Relaxed structures from a DFT study of Al(CH3CH(CH2)CH3)2Cl adsorbed on Al/Ni-terminated NiAl(110)

They can include metastable forms and reference structures, such as a clean host or a free molecule. Learned potentials proposed many of the starting structures, and made any amorphous part.

A slab (Al57C8ClH18Ni56), relaxed in rev-vdW-DF2 with the first 56 atoms held:
140
Lattice="14.112 0 0 -4.704 11.6418 0 0 0 25" pbc="T T F"
Ni 0 0 6
Ni 7.056 0 6
Al 4.704 0.832 6
Al 11.76 0.832 6
Ni 2.352 1.663 6
Ni 9.408 1.663 6
Al 0 2.495 6
Al 7.056 2.495 6
Ni 4.704 3.326 6
Ni 11.76 3.326 6
Al 2.352 4.158 6
Al 9.408 4.158 6
Ni 0 4.989 6
Ni 7.056 4.989 6
Al -2.352 5.821 6
Al 4.704 5.821 6
Ni 2.352 6.652 6
Ni 9.408 6.652 6
Al 0 7.484 6
Al 7.056 7.484 6
Ni -2.352 8.316 6
Ni 4.704 8.316 6
Al 2.352 9.147 6
Al 9.408 9.147 6
Ni 0 9.979 6
Ni 7.056 9.979 6
Al -2.352 10.81 6
Al 4.704 10.81 6
Ni 3.528 0 8.037
Ni 10.584 0 8.037
Al 1.176 0.832 8.037
Al 8.232 0.832 8.037
Ni 5.88 1.663 8.037
Ni 12.936 1.663 8.037
Al 3.528 2.495 8.037
Al 10.584 2.495 8.037
Ni 1.176 3.326 8.037
Ni 8.232 3.326 8.037
Al -1.176 4.158 8.037
Al 5.88 4.158 8.037
Ni 3.528 4.989 8.037
Ni 10.584 4.989 8.037
Al 1.176 5.821 8.037
Al 8.232 5.821 8.037
Ni -1.176 6.652 8.037
Ni 5.88 6.652 8.037
Al 3.528 7.484 8.037
Al 10.584 7.484 8.037
Ni 1.176 8.316 8.037
Ni 8.232 8.316 8.037
Al -1.176 9.147 8.037
Al 5.88 9.147 8.037
Ni -3.528 9.979 8.037
Ni 3.528 9.979 8.037
Al 1.176 10.81 8.037
Al 8.232 10.81 8.037
Ni 0.007 0.003 10.033
Ni 2.352 1.657 10.035
Ni 9.41 1.671 10.031
Ni 11.761 3.328 10.045
Ni -0.003 4.986 10.038
Ni 7.047 4.999 10.039
Ni 2.357 6.644 10.047
Ni 9.412 6.653 10.04
Ni -2.346 8.315 10.04
Ni 0.002 9.973 10.046
Ni 2.346 11.64 10.033
Al 4.703 0.828 10.074
Al 11.769 0.834 10.058
Al 0 2.494 10.069
Al 7.055 2.492 10.069
Ni 4.698 3.326 10.051
Al 2.349 4.153 10.076
Al 9.408 4.158 10.069
Al -2.35 5.82 10.072
Al 4.699 5.817 10.082
Al 0.003 7.481 10.073
Al 7.059 7.482 10.07
Ni 4.725 8.316 10.076
Al 2.351 9.139 10.059
Al 9.415 9.153 10.063
Ni 7.043 9.965 10.092
Al -2.347 10.808 10.071
Al 4.702 10.813 10.072
Ni 10.604 0.016 11.966
Ni 5.883 1.664 11.996
Ni 12.935 1.666 11.992
Ni 1.167 3.314 11.994
Ni 8.24 3.316 11.987
Ni 3.512 4.962 12.018
Ni 10.577 4.989 11.996
Ni -1.177 6.649 11.995
Ni 5.907 6.654 12.039
Ni 1.187 8.312 11.996
Ni 8.254 8.315 11.972
Ni -3.517 9.974 11.993
Ni 3.512 9.972 11.967
Ni -1.175 11.626 11.998
Al 1.178 0.827 12.202
Al 8.238 0.825 12.191
Al 3.521 2.465 12.179
Al 10.584 2.494 12.202
Al -1.177 4.158 12.203
Al 5.896 4.157 12.167
Al 1.16 5.817 12.185
Al 8.226 5.809 12.181
Al 3.536 7.479 12.171
Al 10.596 7.484 12.185
Al -1.169 9.137 12.206
Al 1.179 10.81 12.2
Al 8.26 10.823 12.18
Al 5.875 9.156 12.351
H 3.569 4.93 14.116
Al 6.056 6.884 14.54
H 9.11 7.637 14.622
Cl 5.993 9.256 14.713
H 7.953 5.251 15.028
H 10.351 5.499 15.002
H 3.565 7.256 15.099
H 5.593 4.003 15.236
C 3.689 5.095 15.23
H 1.616 5.75 15.423
C 4.296 6.483 15.408
C 7.699 6.231 15.482
H 4.171 2.988 15.573
H 1.838 3.988 15.6
C 8.969 7.094 15.585
C 4.608 3.986 15.737
C 2.286 4.971 15.823
C 10.218 6.235 15.813
H 11.131 6.851 15.862
H 7.354 5.977 16.506
H 4.478 6.668 16.488
H 7.975 8.802 16.538
C 8.853 8.156 16.681
H 9.746 8.8 16.702
H 4.792 4.102 16.818
H 10.13 5.677 16.76
H 2.318 5.093 16.918
H 8.762 7.674 17.668

A slab (Al57C8ClH18Ni56), relaxed in rev-vdW-DF2 with the first 56 atoms held:
140
Lattice="14.112 0 0 -4.704 11.6418 0 0 0 25" pbc="T T F"
Ni 0 0 6
Ni 7.056 0 6
Al 4.704 0.832 6
Al 11.76 0.832 6
Ni 2.352 1.663 6
Ni 9.408 1.663 6
Al 0 2.495 6
Al 7.056 2.495 6
Ni 4.704 3.326 6
Ni 11.76 3.326 6
Al 2.352 4.158 6
Al 9.408 4.158 6
Ni 0 4.989 6
Ni 7.056 4.989 6
Al -2.352 5.821 6
Al 4.704 5.821 6
Ni 2.352 6.652 6
Ni 9.408 6.652 6
Al 0 7.484 6
Al 7.056 7.484 6
Ni -2.352 8.316 6
Ni 4.704 8.316 6
Al 2.352 9.147 6
Al 9.408 9.147 6
Ni 0 9.979 6
Ni 7.056 9.979 6
Al -2.352 10.81 6
Al 4.704 10.81 6
Ni 3.528 0 8.037
Ni 10.584 0 8.037
Al 1.176 0.832 8.037
Al 8.232 0.832 8.037
Ni 5.88 1.663 8.037
Ni 12.936 1.663 8.037
Al 3.528 2.495 8.037
Al 10.584 2.495 8.037
Ni 1.176 3.326 8.037
Ni 8.232 3.326 8.037
Al -1.176 4.158 8.037
Al 5.88 4.158 8.037
Ni 3.528 4.989 8.037
Ni 10.584 4.989 8.037
Al 1.176 5.821 8.037
Al 8.232 5.821 8.037
Ni -1.176 6.652 8.037
Ni 5.88 6.652 8.037
Al 3.528 7.484 8.037
Al 10.584 7.484 8.037
Ni 1.176 8.316 8.037
Ni 8.232 8.316 8.037
Al -1.176 9.147 8.037
Al 5.88 9.147 8.037
Ni -3.528 9.979 8.037
Ni 3.528 9.979 8.037
Al 1.176 10.81 8.037
Al 8.232 10.81 8.037
Ni 14.106 0.009 10.04
Ni 4.708 3.326 10.037
Ni 0.006 4.983 10.046
Ni 7.05 4.988 10.032
Ni 2.355 6.654 10.039
Ni 9.411 6.657 10.033
Ni -2.35 8.315 10.045
Ni 4.702 8.313 10.041
Ni -0.002 9.976 10.043
Ni 7.054 9.976 10.04
Ni 2.348 11.637 10.035
Al 4.703 0.828 10.071
Al 11.761 0.827 10.071
Ni 2.353 1.666 10.052
Ni 9.427 1.671 10.091
Al 0.005 2.498 10.08
Al 7.054 2.487 10.057
Ni 11.753 3.306 10.077
Al 2.356 4.158 10.076
Al 9.407 4.162 10.072
Al -2.343 5.82 10.058
Al 4.705 5.821 10.07
Al 0.002 7.482 10.074
Al 7.057 7.481 10.073
Al 2.349 9.145 10.071
Al 9.409 9.147 10.069
Al -2.351 10.809 10.069
Al 4.696 10.807 10.063
Ni 12.927 1.64 12.037
Ni 5.889 1.663 11.988
Ni 1.207 3.329 12.018
Ni 8.213 3.316 11.965
Ni 3.54 4.994 11.995
Ni 10.597 5.004 11.967
Ni -1.176 6.642 11.996
Ni 5.881 6.647 11.994
Ni 1.178 8.32 11.997
Ni 8.232 8.32 11.995
Ni -3.524 9.965 11.988
Ni 3.527 9.97 11.994
Ni -1.179 11.638 11.997
Ni 5.872 11.622 11.973
Al 1.171 0.813 12.169
Al 8.214 0.811 12.182
Al 3.556 2.491 12.18
Al -1.172 4.15 12.172
Al 5.883 4.158 12.204
Al 1.183 5.833 12.185
Al 8.237 5.817 12.189
Al 3.529 7.481 12.206
Al 10.583 7.48 12.205
Al -1.175 9.142 12.2
Al 5.876 9.137 12.185
Al 1.175 10.81 12.2
Al 8.242 10.812 12.188
Al 10.579 2.504 12.352
H 1.23 3.237 14.128
Al 12.659 1.565 14.535
Cl 10.449 2.43 14.712
H 6.022 10.77 14.766
H 8.703 10.773 14.906
H 7.443 8.717 14.983
H -0.949 4.026 15.125
H 1.396 0.994 15.206
C 1.036 3.16 15.241
C -0.475 3.069 15.421
C 7.979 11.419 15.445
H 1.145 5.326 15.476
H 2.844 1.965 15.557
H 2.719 4.503 15.634
C 1.756 1.902 15.722
C 6.665 10.648 15.666
C 1.643 4.42 15.857
C 6.916 9.148 15.851
H 5.973 8.592 15.985
H 8.461 11.601 16.428
H -0.71 2.946 16.499
H 7.545 8.97 16.74
H 10.391 0.633 16.768
H 1.586 1.75 16.802
C 5.885 11.199 16.863
H 1.52 4.411 16.953
H 4.917 10.686 16.975
H 6.458 11.041 17.791

A slab (Al57C8ClH18Ni56), relaxed in rev-vdW-DF2 with the first 56 atoms held:
140
Lattice="14.112 0 0 -4.704 11.6418 0 0 0 25" pbc="T T F"
Ni 0 0 6
Ni 7.056 0 6
Al 4.704 0.832 6
Al 11.76 0.832 6
Ni 2.352 1.663 6
Ni 9.408 1.663 6
Al 0 2.495 6
Al 7.056 2.495 6
Ni 4.704 3.326 6
Ni 11.76 3.326 6
Al 2.352 4.158 6
Al 9.408 4.158 6
Ni 0 4.989 6
Ni 7.056 4.989 6
Al -2.352 5.821 6
Al 4.704 5.821 6
Ni 2.352 6.652 6
Ni 9.408 6.652 6
Al 0 7.484 6
Al 7.056 7.484 6
Ni -2.352 8.316 6
Ni 4.704 8.316 6
Al 2.352 9.147 6
Al 9.408 9.147 6
Ni 0 9.979 6
Ni 7.056 9.979 6
Al -2.352 10.81 6
Al 4.704 10.81 6
Ni 3.528 0 8.037
Ni 10.584 0 8.037
Al 1.176 0.832 8.037
Al 8.232 0.832 8.037
Ni 5.88 1.663 8.037
Ni 12.936 1.663 8.037
Al 3.528 2.495 8.037
Al 10.584 2.495 8.037
Ni 1.176 3.326 8.037
Ni 8.232 3.326 8.037
Al -1.176 4.158 8.037
Al 5.88 4.158 8.037
Ni 3.528 4.989 8.037
Ni 10.584 4.989 8.037
Al 1.176 5.821 8.037
Al 8.232 5.821 8.037
Ni -1.176 6.652 8.037
Ni 5.88 6.652 8.037
Al 3.528 7.484 8.037
Al 10.584 7.484 8.037
Ni 1.176 8.316 8.037
Ni 8.232 8.316 8.037
Al -1.176 9.147 8.037
Al 5.88 9.147 8.037
Ni -3.528 9.979 8.037
Ni 3.528 9.979 8.037
Al 1.176 10.81 8.037
Al 8.232 10.81 8.037
Ni 7.059 0.002 10.042
Ni 2.345 1.67 10.045
Ni 9.4 1.654 10.031
Ni 4.706 3.337 10.037
Ni 0.02 4.983 10.036
Ni 7.051 4.99 10.045
Ni 9.408 6.645 10.046
Ni 2.354 6.653 10.047
Ni -2.356 8.322 10.034
Ni 4.704 8.316 10.047
Ni 0.005 9.986 10.04
Ni 7.05 9.981 10.031
Ni 14.105 0.006 10.072
Al 4.706 0.838 10.066
Al 11.771 0.843 10.109
Al -0.018 2.484 10.1
Al 7.054 2.496 10.069
Ni 11.762 3.321 10.082
Al 2.355 4.159 10.077
Al 9.4 4.156 10.065
Al -2.349 5.828 10.06
Al 4.705 5.826 10.07
Al 0.003 7.489 10.065
Al 7.055 7.484 10.073
Al 2.353 9.147 10.071
Al 9.4 9.143 10.063
Al -2.348 10.812 10.072
Al 4.697 10.804 10.06
Ni 3.556 0.009 11.995
Ni 5.879 1.668 11.991
Ni 1.163 3.302 12.043
Ni 8.208 3.331 11.995
Ni 3.54 5.012 11.996
Ni 10.587 4.991 11.982
Ni -1.176 6.682 11.979
Ni 5.88 6.654 12.001
Ni 1.175 8.32 11.993
Ni 8.229 8.299 11.997
Ni -3.545 9.976 11.98
Ni 3.528 9.977 11.995
Ni 5.841 11.62 11.976
Al -1.163 4.224 12.138
Al 1.212 0.814 12.166
Al 8.221 0.833 12.211
Ni 12.922 1.691 12.15
Al 3.534 2.522 12.16
Al 10.52 2.503 12.155
Al 5.873 4.162 12.209
Al 1.179 5.818 12.193
Al 8.232 5.816 12.201
Al 3.527 7.491 12.208
Al 10.586 7.487 12.197
Al 5.88 9.142 12.207
Al -1.181 9.155 12.188
Al 1.19 10.809 12.196
Al 8.212 10.775 12.164
H 3.268 0.25 14.139
Al 0.758 2.587 14.417
H 0.777 5.802 14.398
Cl 12.608 2.001 14.54
H -3.862 11.599 14.765
C 1.443 0.807 15.141
C 2.917 0.406 15.198
H 3.774 2.422 15.203
H -1.447 4.926 15.164
H -2.193 9.917 15.425
C 0.642 5.517 15.476
H -1.224 6.647 15.563
C 1.171 4.097 15.659
H 2.277 4.116 15.669
H 4.865 1.166 15.822
C 3.813 1.49 15.792
C -0.852 5.63 15.768
H -0.531 10.39 15.877
C -1.588 10.704 15.903
H 2.509 6.518 16.003
H 1.073 7.575 16.074
H 1.075 0.958 16.181
C 1.441 6.554 16.269
H 0.866 3.72 16.657
H 3.5 1.737 16.821
H -1.048 5.401 16.829
H -1.898 10.768 16.959
H 1.356 6.361 17.351

A slab (Al57C8ClH18Ni56), relaxed in rev-vdW-DF2 with the first 56 atoms held:
140
Lattice="14.112 0 0 -4.704 11.6418 0 0 0 25" pbc="T T F"
Ni 0 0 6
Ni 7.056 0 6
Al 4.704 0.832 6
Al 11.76 0.832 6
Ni 2.352 1.663 6
Ni 9.408 1.663 6
Al 0 2.495 6
Al 7.056 2.495 6
Ni 4.704 3.326 6
Ni 11.76 3.326 6
Al 2.352 4.158 6
Al 9.408 4.158 6
Ni 0 4.989 6
Ni 7.056 4.989 6
Al -2.352 5.821 6
Al 4.704 5.821 6
Ni 2.352 6.652 6
Ni 9.408 6.652 6
Al 0 7.484 6
Al 7.056 7.484 6
Ni -2.352 8.316 6
Ni 4.704 8.316 6
Al 2.352 9.147 6
Al 9.408 9.147 6
Ni 0 9.979 6
Ni 7.056 9.979 6
Al -2.352 10.81 6
Al 4.704 10.81 6
Ni 3.528 0 8.037
Ni 10.584 0 8.037
Al 1.176 0.832 8.037
Al 8.232 0.832 8.037
Ni 5.88 1.663 8.037
Ni 12.936 1.663 8.037
Al 3.528 2.495 8.037
Al 10.584 2.495 8.037
Ni 1.176 3.326 8.037
Ni 8.232 3.326 8.037
Al -1.176 4.158 8.037
Al 5.88 4.158 8.037
Ni 3.528 4.989 8.037
Ni 10.584 4.989 8.037
Al 1.176 5.821 8.037
Al 8.232 5.821 8.037
Ni -1.176 6.652 8.037
Ni 5.88 6.652 8.037
Al 3.528 7.484 8.037
Al 10.584 7.484 8.037
Ni 1.176 8.316 8.037
Ni 8.232 8.316 8.037
Al -1.176 9.147 8.037
Al 5.88 9.147 8.037
Ni -3.528 9.979 8.037
Ni 3.528 9.979 8.037
Al 1.176 10.81 8.037
Al 8.232 10.81 8.037
Ni 2.353 1.669 10.035
Ni 9.407 1.655 10.031
Ni 4.697 3.324 10.034
Ni 11.766 3.327 10.034
Ni -0.001 4.994 10.045
Ni 2.349 6.655 10.044
Ni -2.355 8.322 10.048
Ni 4.699 8.315 10.039
Ni 0.003 9.981 10.039
Ni 7.065 9.967 10.041
Ni 2.351 11.64 10.045
Ni 0.006 -0.001 10.051
Al 4.704 0.832 10.069
Al 11.761 0.833 10.068
Al 0.001 2.498 10.074
Al 7.047 2.492 10.058
Al 2.348 4.161 10.072
Al 9.41 4.154 10.072
Ni 7.069 5.002 10.093
Al -2.35 5.828 10.059
Al 4.697 5.815 10.061
Ni 9.389 6.651 10.073
Al -0.001 7.487 10.074
Al 7.053 7.484 10.07
Al 2.351 9.147 10.072
Al 9.416 9.151 10.077
Al -2.349 10.814 10.076
Al 4.704 10.809 10.069
Ni 3.537 0.01 11.995
Ni 10.577 0.007 11.985
Ni 5.882 1.659 11.992
Ni 12.933 1.661 11.995
Ni 1.176 3.341 11.998
Ni 8.214 3.309 11.966
Ni 3.522 4.996 11.995
Ni 10.6 4.993 11.967
Ni 5.858 6.648 11.969
Ni -1.186 6.655 11.996
Ni 1.179 8.32 11.996
Ni 8.213 8.315 12.03
Ni -3.514 10.003 12.019
Ni 3.532 9.978 11.994
Al 8.233 0.83 12.202
Al 1.184 0.86 12.179
Al 3.526 2.499 12.201
Al 10.579 2.499 12.191
Al 5.854 4.143 12.181
Al -1.178 4.157 12.2
Al 1.17 5.83 12.203
Al 3.521 7.486 12.202
Al 10.577 7.486 12.171
Al -1.16 9.15 12.187
Al 5.882 9.153 12.186
Al 1.177 10.81 12.205
Al 8.215 10.81 12.165
Al 8.24 5.811 12.357
H -3.589 10.042 14.131
Al 8.068 8.091 14.516
Cl 8.102 5.718 14.717
H 6.002 9.605 14.828
H 5.55 7.908 15.019
H 10.521 7.738 15.196
C -3.72 9.903 15.247
H 8.479 10.979 15.231
C 6.319 8.654 15.308
H 0.487 0.377 15.513
C 9.781 8.521 15.456
H -1.648 9.255 15.472
H -1.873 11.019 15.612
C 9.469 11.024 15.72
C -2.322 10.041 15.851
H 9.569 8.375 16.536
C 6.28 8.851 16.836
H 4.773 10.434 16.767
H 9.299 10.949 16.807
H -2.364 9.942 16.948
H 4.11 8.8 17.007
H 7.084 9.558 17.118
H 5.767 6.786 17.294
H 7.513 7.105 17.343
C 4.946 9.47 17.27
C 6.527 7.534 17.576
H 4.915 9.64 18.358
H 6.473 7.675 18.666
